Relaxed point defects in HgAl4P4Se (R3m)

Each is one defect in a periodic cell, named by the atoms that it adds and removes. Nearby atoms may have rearranged, and its site needn't be the most stable one. Unless it was free, the lattice is the bulk crystal's, which may come from another functional.

P in place of one Hg atom (Al28Hg6P29Se7, charge +2, atomic moments summing to 0.5 μB), loosely relaxed in r2SCAN+rVV10:
70
Lattice="-7.823 -6.7749 0 1.9558 -10.1624 0 0 -2.2583 16.3913" pbc="T T T"
Hg -4.096 -13.442 0.086
Hg -2.029 -10.375 0.08
Hg -5.627 -10.077 0.064
Hg -3.771 -6.739 0.089
Hg 0.006 -6.731 0.062
Hg -2.054 -3.373 0.09
P -5.866 -16.949 2.376
P -3.916 -13.558 2.492
P -5.865 -10.174 2.473
P -1.962 -10.175 2.488
P -3.918 -6.772 2.494
P -0.005 -6.796 2.478
P -1.949 -3.39 2.496
Al -5.866 -14.708 3.189
Al -3.913 -11.3 3.235
Al 0.015 -11.288 3.193
Al -5.878 -7.912 3.182
Al -1.96 -7.914 3.212
Al -3.905 -4.517 3.22
Al 0.008 -4.537 3.202
P -5.872 -14.696 5.558
P -3.918 -11.294 5.588
P 0.009 -11.282 5.562
P -5.878 -7.901 5.554
P -1.959 -7.909 5.573
P -3.915 -4.514 5.579
P -0.003 -4.521 5.567
Al -3.911 -15.813 6.327
Al -5.871 -12.435 6.32
Al -1.947 -12.417 6.322
Al -3.914 -9.033 6.324
Al 0.001 -9.033 6.335
Al -1.956 -5.652 6.33
Al 0.003 -2.262 6.323
P -3.914 -15.808 8.698
P -5.873 -12.428 8.691
P -1.957 -12.415 8.693
P -3.912 -9.035 8.698
P -0.006 -9.023 8.707
P -1.967 -5.653 8.704
P -0.003 -2.262 8.695
Al -5.869 -16.936 9.427
Al -3.91 -13.549 9.438
Al -5.863 -10.171 9.422
Al -1.949 -10.164 9.45
Al -1.96 -3.393 9.427
Al -3.921 -6.784 9.453
Al -0.001 -6.767 9.457
P -5.875 -16.925 11.815
P -3.913 -13.549 11.822
P -5.859 -10.177 11.811
P -1.948 -10.161 11.845
P -1.974 -3.399 11.815
P -3.933 -6.79 11.85
P -0.008 -6.762 11.853
Al 0.02 -11.309 12.505
Al -5.901 -7.928 12.504
Al -0.001 -4.488 12.511
Al -5.862 -14.67 12.56
Al -1.97 -14.689 12.559
Al -3.898 -11.302 12.561
Al -1.96 -7.904 12.568
Se -2.032 -14.794 14.955
Se -5.938 -14.581 14.958
Se 0.068 -11.389 14.983
Se -3.773 -11.214 14.958
Se -5.995 -7.97 14.991
Se -1.925 -7.852 14.968
Se 0.022 -4.388 14.999
P -0.004 -2.261 15.794

Hg in place of one Se atom (Al28Hg8P28Se6, charge -2), loosely relaxed in r2SCAN+rVV10:
70
Lattice="-7.823 -6.7749 0 1.9558 -10.1624 0 0 -2.2583 16.3913" pbc="T T T"
Hg -6.344 -10.529 0.002
Hg 0.174 -6.133 0.146
Hg -4.463 -13.459 0.557
P -5.811 -16.955 2.403
P -1.924 -10.203 2.376
P -3.869 -6.823 2.405
P -1.899 -3.436 2.364
P -5.801 -10.177 2.487
P 0.036 -6.855 2.556
P -3.823 -13.603 2.92
Al 0.046 -11.33 3.084
Al -3.865 -11.281 3.247
Al -1.923 -7.969 3.175
Al -5.817 -7.942 3.172
Al -3.786 -4.586 3.211
Al 0.07 -4.565 3.173
Al -5.845 -14.746 3.299
P 0.028 -11.314 5.477
P 0.016 -4.544 5.548
P -3.874 -11.28 5.614
P -5.851 -7.915 5.551
P -1.963 -7.944 5.567
P -3.829 -4.577 5.584
P -5.873 -14.739 5.651
Al -3.865 -15.834 6.319
Al -1.903 -12.452 6.268
Al -5.843 -12.444 6.3
Al -0.016 -9.085 6.334
Al 0.018 -2.292 6.273
Al -3.907 -9.041 6.366
Al -1.9 -5.693 6.35
P -1.911 -12.43 8.627
P 0.01 -2.31 8.627
P -3.89 -15.835 8.673
P -5.862 -12.448 8.667
P -0.018 -9.074 8.698
P -3.909 -9.046 8.728
P -1.938 -5.672 8.704
Al -5.857 -17.003 9.374
Al -3.861 -13.554 9.365
Al -5.863 -10.198 9.448
Al -1.94 -3.402 9.449
Al -1.958 -10.207 9.486
Al -3.894 -6.785 9.479
Al 0.005 -6.804 9.457
P -5.865 -17.026 11.695
P -3.861 -13.538 11.687
P -5.884 -10.208 11.807
P -3.917 -6.773 11.827
P -0.026 -6.789 11.808
P -1.955 -3.379 11.815
P -1.98 -10.208 11.854
Al -5.825 -14.723 12.288
Al -1.947 -14.669 12.595
Al -3.948 -11.345 12.612
Al 0.017 -11.288 12.616
Al -5.863 -7.955 12.559
Al -1.98 -7.938 12.595
Al -0.02 -4.528 12.601
Hg -5.418 -15.049 14.641
Se -2.156 -14.604 14.95
Se -2.069 -8.068 14.948
Se -5.772 -7.781 14.901
Se -0.191 -4.393 14.946
Se -4.183 -11.58 14.988
Se 0.063 -10.927 14.991
Hg -5.803 -19.011 16.319
Hg -1.827 -12.292 16.277
Hg -4.089 -9.295 16.336
Hg -2.227 -5.739 16.271

Hg in place of one Se atom (Al28Hg8P28Se6, charge +1, atomic moments summing to 0.5 μB), relaxed in r2SCAN+rVV10:
70
Lattice="-7.823 -6.7749 0 1.9558 -10.1624 0 0 -2.2583 16.3913" pbc="T T T"
Hg 0.028 -0.176 0
Hg -3.788 -13.552 0.118
Hg -5.936 -10.304 0.169
Hg 0.06 -6.641 0.172
P -5.871 -16.945 2.435
P -1.959 -10.149 2.424
P -3.929 -6.776 2.42
P -1.971 -3.392 2.416
P -3.924 -13.542 2.532
P -5.883 -10.169 2.58
P -0.012 -6.774 2.582
Al -5.87 -14.705 3.223
Al -3.891 -11.276 3.224
Al -0.005 -11.295 3.158
Al -5.87 -7.883 3.21
Al -1.992 -7.916 3.209
Al -3.898 -4.529 3.19
Al -0.036 -4.508 3.249
P 0.002 -11.285 5.528
P -5.865 -14.688 5.583
P -3.898 -11.285 5.584
P -5.87 -7.9 5.576
P -1.976 -7.899 5.574
P -3.914 -4.516 5.556
P -0.02 -4.515 5.597
Al -3.9 -15.811 6.334
Al -5.863 -12.418 6.315
Al -1.931 -12.418 6.309
Al -3.914 -9.032 6.347
Al -0.01 -9.037 6.312
Al -1.971 -5.645 6.337
Al -0.006 -2.257 6.316
P -3.899 -15.81 8.695
P -5.865 -12.416 8.683
P -1.924 -12.406 8.671
P -3.911 -9.03 8.715
P -0.01 -9.038 8.68
P -1.98 -5.634 8.698
P 0.001 -2.279 8.676
Al -5.863 -16.961 9.382
Al -3.877 -13.534 9.384
Al -0.014 -6.769 9.398
Al -5.862 -10.164 9.457
Al -1.953 -10.166 9.465
Al -3.905 -6.778 9.48
Al -1.947 -3.385 9.472
P -5.864 -16.987 11.739
P -3.858 -13.525 11.742
P -5.866 -10.155 11.838
P -1.958 -10.174 11.847
P -0.026 -6.761 11.767
P -3.894 -6.775 11.861
P -1.944 -3.386 11.862
Al -5.838 -14.688 12.212
Al -1.948 -14.682 12.582
Al -3.922 -11.3 12.58
Al 0.008 -11.283 12.584
Al -5.856 -7.892 12.566
Al -1.934 -7.922 12.587
Al 0.022 -4.524 12.577
Hg -5.843 -14.712 14.732
Se -2.028 -14.531 14.978
Se -4.039 -11.414 14.982
Se 0.15 -11.141 14.983
Se -1.923 -8.009 14.985
Se -5.929 -7.813 14.965
Se 0.01 -4.668 14.972
Hg -1.846 -12.163 16.383
Hg -4.015 -9.109 16.359
Hg -2.111 -5.713 16.356

Hg in place of one Se atom (Al28Hg8P28Se6, charge -1, atomic moments summing to 0.6 μB), loosely relaxed in r2SCAN+rVV10:
70
Lattice="-7.823 -6.7749 0 1.9558 -10.1624 0 0 -2.2583 16.3913" pbc="T T T"
Hg -6.185 -10.595 0.067
Hg 0.315 -6.337 0.118
Hg -4.312 -13.426 0.439
P -5.844 -16.953 2.405
P -1.948 -10.191 2.386
P -3.902 -6.814 2.402
P -1.933 -3.428 2.384
P -5.846 -10.182 2.521
P 0.007 -6.827 2.549
P -3.863 -13.593 2.813
Al 0.02 -11.322 3.104
Al -1.957 -7.955 3.173
Al -5.851 -7.924 3.175
Al -3.823 -4.582 3.209
Al 0.022 -4.555 3.207
Al -5.874 -14.735 3.283
Al -3.885 -11.277 3.253
P 0.017 -11.31 5.489
P -5.882 -14.729 5.637
P -3.885 -11.282 5.615
P -5.858 -7.917 5.554
P -1.974 -7.931 5.561
P -3.865 -4.559 5.577
P -0.005 -4.545 5.568
Al -3.883 -15.835 6.323
Al -5.855 -12.439 6.311
Al -1.91 -12.442 6.282
Al -0.026 -9.076 6.326
Al -1.934 -5.683 6.347
Al 0.008 -2.289 6.279
Al -3.911 -9.039 6.366
P -1.905 -12.422 8.638
P 0.002 -2.313 8.633
P -3.895 -15.836 8.679
P -5.865 -12.441 8.677
P -0.018 -9.068 8.688
P -3.914 -9.044 8.732
P -1.961 -5.665 8.703
Al -5.863 -17.005 9.363
Al -3.857 -13.547 9.351
Al -0.009 -6.797 9.431
Al -5.868 -10.19 9.457
Al -1.958 -10.195 9.481
Al -3.902 -6.789 9.491
Al -1.942 -3.405 9.467
P -5.87 -17.025 11.686
P -3.847 -13.525 11.673
P -5.878 -10.19 11.826
P -0.032 -6.781 11.781
P -1.949 -3.387 11.846
P -1.974 -10.198 11.857
P -3.909 -6.782 11.856
Al -5.825 -14.711 12.191
Al -1.954 -14.675 12.594
Al -3.938 -11.337 12.606
Al 0.015 -11.285 12.608
Al -5.873 -7.928 12.571
Al -1.955 -7.935 12.61
Al 0 -4.539 12.601
Hg -5.446 -14.94 14.556
Se -5.844 -7.754 14.941
Se -2.148 -14.59 14.967
Se -4.159 -11.512 14.994
Se 0.107 -11.031 14.999
Se -1.939 -8.055 14.988
Se -0.103 -4.569 14.975
Hg -1.862 -12.241 16.303
Hg -4.031 -9.19 16.32
Hg -7.747 -9.053 16.322
Hg -2.237 -5.737 16.305

Hg in place of one P atom (Al28Hg8P27Se7, charge +1), loosely relaxed in r2SCAN+rVV10:
70
Lattice="-7.823 -6.7749 0 1.9558 -10.1624 0 0 -2.2583 16.3913" pbc="T T T"
Hg -6.719 -7.359 0.417
P -5.885 -10.264 2.335
P -3.776 -6.711 2.342
P -3.945 -13.635 2.423
P -2.103 -10.136 2.374
P -0.079 -6.687 2.384
P -1.99 -3.285 2.408
Hg 1.665 -9.991 2.63
Al -5.656 -7.996 2.913
Al -3.985 -11.358 3.168
Al -1.943 -7.895 3.199
Al -3.907 -4.512 3.191
Al -0.062 -4.43 3.157
Al -5.988 -14.273 3.387
Al -0.421 -11.347 3.377
P -5.951 -7.851 5.344
P -3.967 -11.271 5.537
P -0.043 -4.488 5.522
P -2.01 -7.867 5.551
P -3.948 -4.482 5.551
P -5.93 -14.617 5.668
P -0.093 -11.264 5.662
Al -3.937 -15.8 6.287
Al -3.982 -8.995 6.262
Al -1.99 -5.609 6.324
Al -0.025 -2.234 6.276
Al -2.044 -12.412 6.387
Al -5.915 -12.346 6.379
Al -0.084 -8.989 6.38
P -3.952 -9.008 8.645
P -0.013 -2.24 8.649
P -3.941 -15.808 8.66
P -5.897 -12.385 8.722
P -1.998 -12.408 8.73
P -0.042 -9.014 8.727
P -1.983 -5.621 8.681
Al -5.892 -16.935 9.447
Al -3.931 -6.762 9.443
Al -3.944 -13.551 9.463
Al -5.883 -10.13 9.467
Al -1.995 -10.146 9.483
Al -0.029 -6.748 9.462
Al -1.967 -3.366 9.452
P -5.881 -16.951 11.815
P -3.917 -13.55 11.83
P -5.864 -10.156 11.833
P -3.918 -6.778 11.814
P -0.005 -6.762 11.818
P -1.962 -3.377 11.825
P -1.967 -10.159 11.868
Al -5.866 -14.691 12.536
Al -1.955 -14.689 12.565
Al -3.913 -11.296 12.611
Al -0.002 -11.293 12.648
Al -5.866 -7.906 12.572
Al -1.954 -7.892 12.578
Al 0.007 -4.509 12.569
Se -5.89 -14.823 14.909
Se -1.99 -14.708 14.957
Se 0.351 -11.588 15.019
Se -3.867 -11.296 15.005
Se -5.816 -7.905 14.957
Se -1.682 -7.866 14.953
Se 0.025 -4.475 14.953
Hg -5.853 -12.632 16.255
Hg -1.785 -12.381 16.31
Hg -3.651 -8.901 16.256
Hg -3.925 -15.824 16.381
Hg 0.093 -9.438 16.377
Hg -1.944 -5.591 16.351

Hg in place of one P atom (Al28Hg8P27Se7, charge +3), loosely relaxed in r2SCAN+rVV10:
70
Lattice="-7.823 -6.7749 0 1.9558 -10.1624 0 0 -2.2583 16.3913" pbc="T T T"
Hg -1.767 -10.216 0.022
Hg -5.787 -10.051 0.036
Hg -3.823 -7.024 0.049
Hg -2.197 -3.516 0.033
Hg 0.073 -6.496 0.063
Hg -5.887 -16.91 2.197
P -3.883 -13.554 2.42
P -1.99 -10.146 2.441
P -1.964 -3.417 2.443
P -5.911 -10.193 2.452
P -0.023 -6.751 2.466
P -3.88 -6.746 2.453
Al -3.938 -11.298 3.225
Al -1.945 -7.904 3.268
Al -3.919 -4.517 3.262
Al -0.03 -4.499 3.28
Al -5.858 -14.275 3.371
Al -0.353 -11.489 3.373
Al -5.522 -8.102 3.389
P -5.874 -14.688 5.633
P -3.921 -11.292 5.581
P 0.007 -11.283 5.631
P -5.898 -7.891 5.642
P -1.978 -7.897 5.608
P -3.914 -4.507 5.601
P -0.007 -4.524 5.613
Al -3.889 -15.786 6.397
Al -5.866 -12.4 6.406
Al -1.977 -12.426 6.398
Al -3.905 -9.051 6.398
Al -0.033 -9.017 6.389
Al -1.963 -5.641 6.389
Al -0.009 -2.294 6.402
P -3.918 -15.808 8.74
P -5.873 -12.421 8.749
P -1.96 -12.417 8.742
P -3.93 -9.031 8.743
P -0.006 -9.04 8.732
P -1.96 -5.638 8.733
P -0.008 -2.258 8.745
Al -5.868 -16.941 9.495
Al -3.911 -13.553 9.492
Al -5.878 -10.165 9.509
Al -1.964 -10.159 9.486
Al -3.906 -6.767 9.484
Al -0.008 -6.784 9.479
Al -1.956 -3.387 9.504
P -3.891 -6.76 11.846
P 0.002 -6.806 11.841
P -5.867 -16.954 11.87
P -3.911 -13.553 11.856
P -5.889 -10.157 11.887
P -1.981 -10.157 11.851
P -1.945 -3.381 11.88
Al -5.86 -14.697 12.565
Al -1.944 -14.672 12.577
Al -3.929 -11.292 12.571
Al -0.027 -11.279 12.576
Al -5.832 -7.883 12.569
Al -1.952 -7.907 12.59
Al 0 -4.566 12.573
Se -1.976 -14.656 14.981
Se -5.85 -14.606 14.966
Se -3.841 -11.394 14.973
Se -0.065 -11.07 14.995
Se -1.99 -7.966 14.995
Se -5.602 -7.813 14.981
Se -0.084 -4.786 14.991
Hg -7.751 -9.085 15.333
Hg -4.004 -15.745 16.388

Hg in place of one P atom (Al28Hg8P27Se7, charge -1), relaxed in r2SCAN+rVV10:
70
Lattice="-7.823 -6.7749 0 1.9558 -10.1624 0 0 -2.2583 16.3913" pbc="T T T"
Hg -3.979 -13.619 0.032
Hg -5.904 -10.094 0.018
Hg -1.942 -3.352 0.034
P -2.147 -10.161 2.414
P -3.783 -6.702 2.425
P -0.05 -6.674 2.425
Hg -5.709 -17.029 2.514
P -4.022 -13.721 2.47
P -5.856 -10.184 2.452
P -1.968 -3.172 2.468
Al -4.009 -11.427 3.173
Al -1.932 -7.899 3.153
Al -3.894 -4.464 3.175
Al -0.051 -4.402 3.165
Al -6.093 -14.677 3.319
Al -0.168 -11.033 3.256
Al -5.615 -7.947 3.264
P -1.933 -7.915 5.54
P -3.898 -4.515 5.549
P 0.005 -4.498 5.54
P -3.907 -11.32 5.555
P -0.018 -11.283 5.605
P -5.774 -7.939 5.627
P -5.873 -14.666 5.65
Al -3.883 -15.828 6.31
Al -5.866 -12.403 6.346
Al -1.954 -12.437 6.344
Al -1.936 -5.65 6.294
Al 0.032 -2.241 6.296
Al -3.854 -9.068 6.352
Al 0.001 -9.039 6.364
P -3.897 -15.807 8.683
P -5.864 -12.414 8.703
P -1.966 -12.426 8.706
P -3.878 -9.044 8.706
P -0.006 -9.048 8.713
P -1.937 -5.645 8.657
P 0.006 -2.258 8.671
Al -5.851 -16.94 9.444
Al -5.85 -10.157 9.445
Al -3.881 -6.772 9.432
Al 0.007 -6.79 9.44
Al -1.95 -3.392 9.437
Al -3.909 -13.559 9.474
Al -1.95 -10.174 9.488
P -5.863 -16.943 11.804
P -3.916 -13.557 11.84
P -5.866 -10.163 11.799
P -1.978 -10.159 11.836
P -3.882 -6.761 11.786
P 0.003 -6.806 11.788
P -1.961 -3.395 11.8
Al -0.016 -11.289 12.539
Al -5.832 -7.894 12.526
Al 0.005 -4.551 12.514
Al -5.866 -14.697 12.59
Al -1.95 -14.683 12.595
Al -3.925 -11.294 12.597
Al -1.948 -7.899 12.602
Se -0.017 -4.617 14.843
Se -0.016 -11.285 14.879
Se -5.814 -7.885 14.861
Se -5.865 -14.658 14.966
Se -1.996 -14.712 14.976
Se -3.901 -11.306 14.97
Se -1.941 -7.882 14.979
Hg -7.777 -9.114 16.284
Hg -1.86 -12.439 16.382
Hg 0.03 -9.107 16.378
Hg -3.942 -9.042 16.382

Hg in place of one P atom (Al28Hg8P27Se7, charge -3), loosely relaxed in r2SCAN+rVV10:
70
Lattice="-7.823 -6.7749 0 1.9558 -10.1624 0 0 -2.2583 16.3913" pbc="T T T"
Hg -4.008 -13.721 0.031
Hg 0.023 -6.959 0.021
Hg -4.014 -6.657 0.016
Hg -7.739 -7.036 0.524
P -5.856 -10.172 2.417
P -2.018 -10.119 2.429
P -3.813 -6.832 2.449
P 0.031 -6.615 2.445
P -2.098 -3.384 2.436
P -3.888 -13.501 2.461
Al -3.923 -11.27 3.141
Al -1.829 -7.88 3.139
Al -0.062 -4.365 3.128
Hg -5.865 -16.915 3.186
Al -0.152 -11.332 3.239
Al -3.976 -4.596 3.164
Al -5.868 -14.488 3.276
Al -5.713 -7.959 3.256
P -1.93 -7.89 5.535
P -0.019 -4.464 5.52
P -3.929 -11.272 5.55
P -0.119 -11.318 5.647
P -3.94 -4.52 5.552
P -5.87 -14.572 5.668
P -5.773 -7.942 5.662
Al -3.929 -15.818 6.294
Al 0.015 -9.035 6.283
Al -1.955 -5.627 6.275
Al -0.014 -2.204 6.258
Al -2.025 -12.439 6.382
Al -5.885 -12.346 6.364
Al -3.842 -9.042 6.381
P -3.905 -15.813 8.691
P -1.996 -12.452 8.744
P -5.876 -12.38 8.733
P -3.857 -9.047 8.745
P -0.002 -9.046 8.674
P -1.946 -5.642 8.654
P 0.001 -2.257 8.67
Al -5.862 -16.942 9.447
Al -3.889 -6.769 9.449
Al 0.002 -6.791 9.432
Al -1.954 -3.389 9.444
Al -3.938 -13.568 9.493
Al -1.922 -10.188 9.498
Al -5.853 -10.133 9.477
P -5.864 -16.94 11.813
P -5.864 -10.149 11.83
P -3.882 -6.759 11.813
P 0.001 -6.811 11.787
P -1.961 -3.388 11.808
P -3.927 -13.558 11.854
P -1.954 -10.17 11.857
Al 0 -4.559 12.535
Al -5.871 -14.698 12.613
Al -1.948 -14.676 12.615
Al -3.918 -11.295 12.617
Al 0.003 -11.292 12.616
Al -5.831 -7.88 12.585
Al -1.945 -7.909 12.618
Se -5.993 -7.988 14.922
Se -0.023 -4.51 14.858
Se -5.888 -14.661 14.97
Se -2.029 -14.727 14.975
Se 0.155 -11.398 14.957
Se -3.863 -11.262 14.977
Se -1.928 -7.923 14.981
Hg -1.845 -12.414 16.381
Hg -5.909 -12.34 16.364
Hg -1.904 -5.6 16.389

Hg in place of one P atom (Al28Hg8P27Se7, charge +2, atomic moments summing to 0.4 μB), relaxed in r2SCAN+rVV10:
70
Lattice="-7.823 -6.7749 0 1.9558 -10.1624 0 0 -2.2583 16.3913" pbc="T T T"
Hg -3.991 -13.482 0.025
Hg -1.808 -10.224 0.043
Hg -5.782 -10.085 0.069
Hg -3.82 -7.015 0.075
Hg 0.06 -6.524 0.066
Hg -2.16 -3.514 0.072
Hg -5.82 -16.999 2.388
P -3.923 -13.611 2.446
P -5.895 -10.203 2.481
P -2.089 -10.142 2.451
P -3.804 -6.725 2.473
P -0.049 -6.71 2.474
P -1.97 -3.322 2.477
Al -3.975 -11.346 3.238
Al -5.932 -14.394 3.33
Al -0.289 -11.301 3.307
Al -5.59 -8.006 3.268
Al -1.936 -7.908 3.262
Al -3.904 -4.496 3.254
Al -0.047 -4.458 3.267
P -5.879 -14.696 5.627
P -3.922 -11.307 5.596
P -0.004 -11.283 5.617
P -5.865 -7.906 5.597
P -1.962 -7.904 5.612
P -3.912 -4.512 5.602
P -0.007 -4.516 5.61
Al -3.892 -15.814 6.369
Al -5.871 -12.411 6.393
Al -1.966 -12.428 6.387
Al -3.907 -9.051 6.378
Al -0.024 -9.033 6.397
Al -1.957 -5.644 6.376
Al 0.006 -2.268 6.364
P -3.918 -15.813 8.725
P -5.872 -12.424 8.744
P -1.959 -12.42 8.741
P -3.925 -9.034 8.734
P -0.003 -9.041 8.744
P -1.956 -5.639 8.729
P -0.006 -2.255 8.723
Al -5.863 -16.946 9.495
Al -3.909 -13.558 9.486
Al -5.877 -10.163 9.495
Al -1.964 -10.162 9.486
Al -3.905 -6.771 9.473
Al -0.006 -6.783 9.479
Al -1.951 -3.385 9.497
P -3.889 -6.758 11.836
P 0.004 -6.803 11.84
P -5.866 -16.956 11.871
P -3.913 -13.553 11.853
P -5.887 -10.156 11.873
P -1.98 -10.157 11.851
P -1.945 -3.381 11.876
Al -5.859 -14.699 12.573
Al -1.946 -14.671 12.585
Al -3.931 -11.291 12.577
Al -0.027 -11.279 12.589
Al -5.827 -7.885 12.573
Al -1.951 -7.903 12.594
Al 0.003 -4.562 12.577
Se -1.964 -14.666 14.982
Se -5.848 -14.627 14.967
Se -3.864 -11.381 14.97
Se -0.08 -11.099 15.003
Se -1.99 -7.951 14.989
Se -5.599 -7.812 14.974
Se -0.065 -4.789 14.983
Hg -7.743 -9.086 15.357

Hg in place of one P atom (Al28Hg8P27Se7, charge -2, atomic moments summing to 0.4 μB), loosely relaxed in r2SCAN+rVV10:
70
Lattice="-7.823 -6.7749 0 1.9558 -10.1624 0 0 -2.2583 16.3913" pbc="T T T"
Hg -4.012 -13.715 0.01
Hg -1.923 -3.358 0.007
Hg -7.714 -7.153 0.437
P -5.887 -10.144 2.443
P -2.101 -10.1 2.394
P -3.815 -6.757 2.431
P -0.023 -6.619 2.415
P -2.065 -3.293 2.449
P -3.937 -13.541 2.451
Hg -5.843 -16.892 3.088
Al -3.972 -11.293 3.149
Al -1.884 -7.868 3.143
Al -0.077 -4.372 3.145
Al -0.226 -11.213 3.225
Al -3.952 -4.527 3.173
Al -5.951 -14.45 3.302
Al -5.672 -7.925 3.272
P -1.928 -7.897 5.535
P -0.005 -4.48 5.534
P -3.907 -11.282 5.552
P -0.063 -11.306 5.622
P -3.92 -4.517 5.556
P -5.861 -14.592 5.668
P -5.765 -7.944 5.667
Al -3.904 -15.819 6.316
Al 0.017 -9.033 6.307
Al -1.945 -5.637 6.291
Al 0.012 -2.226 6.298
Al -5.865 -12.354 6.373
Al -1.983 -12.438 6.365
Al -3.836 -9.051 6.388
P -3.9 -15.812 8.702
P -5.869 -12.39 8.733
P -1.978 -12.438 8.729
P 0.003 -9.05 8.685
P -3.856 -9.046 8.749
P -1.945 -5.644 8.665
P 0.007 -2.258 8.687
Al 0.005 -6.795 9.436
Al -5.857 -16.941 9.461
Al -3.922 -13.562 9.491
Al -1.922 -10.185 9.51
Al -5.845 -10.14 9.481
Al -3.886 -6.774 9.464
Al -1.952 -3.391 9.453
P -5.863 -16.943 11.825
P -5.861 -10.159 11.831
P -3.883 -6.77 11.827
P 0.001 -6.818 11.785
P -1.964 -3.394 11.814
P -3.918 -13.561 11.852
P -1.952 -10.176 11.868
Al 0 -4.564 12.518
Al -5.867 -14.696 12.609
Al -1.948 -14.685 12.621
Al -3.917 -11.301 12.62
Al 0.005 -11.299 12.621
Al -5.836 -7.892 12.59
Al -1.943 -7.913 12.621
Se -0.027 -4.591 14.838
Se -6.01 -8 14.93
Se -5.881 -14.654 14.973
Se -2.029 -14.735 14.986
Se 0.18 -11.413 14.967
Se -3.874 -11.268 14.984
Se -1.935 -7.926 14.988
Hg -1.836 -12.405 16.345
Hg -5.896 -12.35 16.386
Hg 0.028 -9.212 16.373
Hg -4.015 -8.926 16.384

Hg in place of one Al atom (Al27Hg8P28Se7, charge -1), loosely relaxed in r2SCAN+rVV10:
70
Lattice="-7.823 -6.7749 0 1.9558 -10.1624 0 0 -2.2583 16.3913" pbc="T T T"
Hg -3.973 -13.503 0.061
Hg -5.869 -10.234 0.064
Hg 0.056 -6.759 0.067
P -5.87 -16.928 2.428
P -1.963 -10.166 2.428
P -3.913 -6.774 2.438
P -1.953 -3.386 2.432
P -3.907 -13.554 2.491
P -5.87 -10.148 2.494
P -0.014 -6.784 2.495
Al -5.866 -14.684 3.202
Al -3.907 -11.289 3.198
Al 0.004 -11.287 3.159
Al -5.869 -7.886 3.188
Al -1.967 -7.918 3.19
Al -3.899 -4.521 3.182
Al -0.002 -4.517 3.194
P 0.006 -11.281 5.533
P -5.87 -14.677 5.572
P -3.913 -11.286 5.567
P -5.869 -7.892 5.561
P -1.968 -7.91 5.562
P -3.915 -4.511 5.551
P -0.006 -4.52 5.56
Al -3.909 -15.803 6.342
Al -5.865 -12.42 6.337
Al -1.939 -12.411 6.305
Al -3.917 -9.033 6.338
Al 0 -9.032 6.335
Al -1.966 -5.646 6.313
Al 0.002 -2.264 6.308
P -3.922 -15.801 8.703
P -5.867 -12.426 8.699
P -1.934 -12.399 8.659
P -3.917 -9.034 8.7
P 0.003 -9.024 8.698
P -1.989 -5.639 8.665
P 0 -2.283 8.663
Al -0.032 -6.752 9.449
Al -5.869 -16.976 9.453
Al -3.873 -13.528 9.453
Al -5.865 -10.173 9.467
Al -1.945 -10.155 9.467
Al -3.924 -6.775 9.467
Al -1.957 -3.39 9.458
P -5.879 -17.112 11.781
P -3.753 -13.459 11.779
P -5.847 -10.199 11.833
P -1.935 -10.124 11.833
P -3.959 -6.789 11.83
P -0.149 -6.671 11.775
P -1.963 -3.394 11.825
Hg -5.865 -14.677 12.348
Al -1.931 -14.693 12.577
Al -3.863 -11.278 12.582
Al -0.018 -11.314 12.577
Al -5.881 -7.953 12.58
Al -1.983 -7.871 12.578
Al -0.004 -4.492 12.583
Se -1.968 -14.703 14.966
Se -3.938 -11.299 14.967
Se -0.012 -11.273 14.965
Se -5.857 -7.869 14.965
Se -1.937 -7.925 14.965
Se 0.023 -4.516 14.97
Se -5.881 -14.679 15.079
Hg -1.962 -12.431 16.369
Hg -7.813 -9.025 16.369
Hg -3.914 -9.037 16.382
Hg -1.949 -5.661 16.374

Al in place of one Se atom (Al29Hg7P28Se6, charge +1), relaxed in r2SCAN+rVV10:
70
Lattice="-7.823 -6.7749 0 1.9558 -10.1624 0 0 -2.2583 16.3913" pbc="T T T"
Hg -5.889 -11.44 0.001
Hg -4.05 -6.993 0.03
Hg -1.799 -3.214 0.012
Hg -2.126 -9.767 0.068
Hg -3.372 -13.182 0.197
Hg -0.443 -6.47 0.229
P -5.866 -10.179 2.316
P -5.862 -16.925 2.397
P -1.931 -3.367 2.45
P -3.879 -13.508 2.538
P -1.951 -10.114 2.482
P -3.946 -6.751 2.458
P -0.033 -6.752 2.589
Al -5.882 -7.947 3.14
Al -5.857 -14.684 3.158
Al 0.017 -11.269 3.173
Al -3.947 -11.221 3.23
Al -3.87 -4.496 3.209
Al 0.053 -4.461 3.234
Al -1.999 -7.881 3.264
P -5.861 -14.661 5.532
P 0.002 -11.267 5.54
P -5.874 -7.903 5.52
P -3.906 -11.262 5.591
P -1.988 -7.88 5.611
P -3.891 -4.496 5.565
P 0.004 -4.504 5.581
Al -3.896 -15.803 6.282
Al -5.857 -12.407 6.334
Al -1.94 -12.399 6.327
Al -0.005 -9.011 6.301
Al 0.003 -2.254 6.298
Al -3.934 -9.017 6.359
Al -1.946 -5.623 6.352
P -3.904 -15.799 8.648
P 0.002 -2.281 8.648
P -5.869 -12.417 8.708
P -1.947 -12.414 8.7
P -3.925 -9.019 8.724
P -0.017 -9.018 8.665
P -1.954 -5.632 8.718
Al -5.867 -16.957 9.314
Al -3.905 -13.549 9.441
Al -5.872 -10.157 9.47
Al -1.958 -10.158 9.452
Al -3.912 -6.756 9.453
Al 0.002 -6.775 9.466
Al -1.94 -3.374 9.464
P -5.872 -16.966 11.635
P -3.922 -13.545 11.819
P -1.967 -10.161 11.844
P -0.002 -6.778 11.847
P -3.909 -6.749 11.838
P -5.876 -10.143 11.859
P -1.94 -3.374 11.858
Al -5.861 -14.752 12.505
Al 0.032 -11.254 12.51
Al -5.896 -7.855 12.508
Al -1.96 -14.649 12.551
Al -3.916 -11.292 12.596
Al -1.952 -7.906 12.564
Al 0.005 -4.525 12.615
Al -5.884 -15.874 14.76
Se 0.201 -10.952 14.941
Se -6.034 -7.47 14.932
Se -1.752 -14.326 14.95
Se -4.216 -11.448 15
Se -2.204 -7.839 14.979
Se 0.285 -4.697 14.999
Hg -7.742 -9.229 16.346
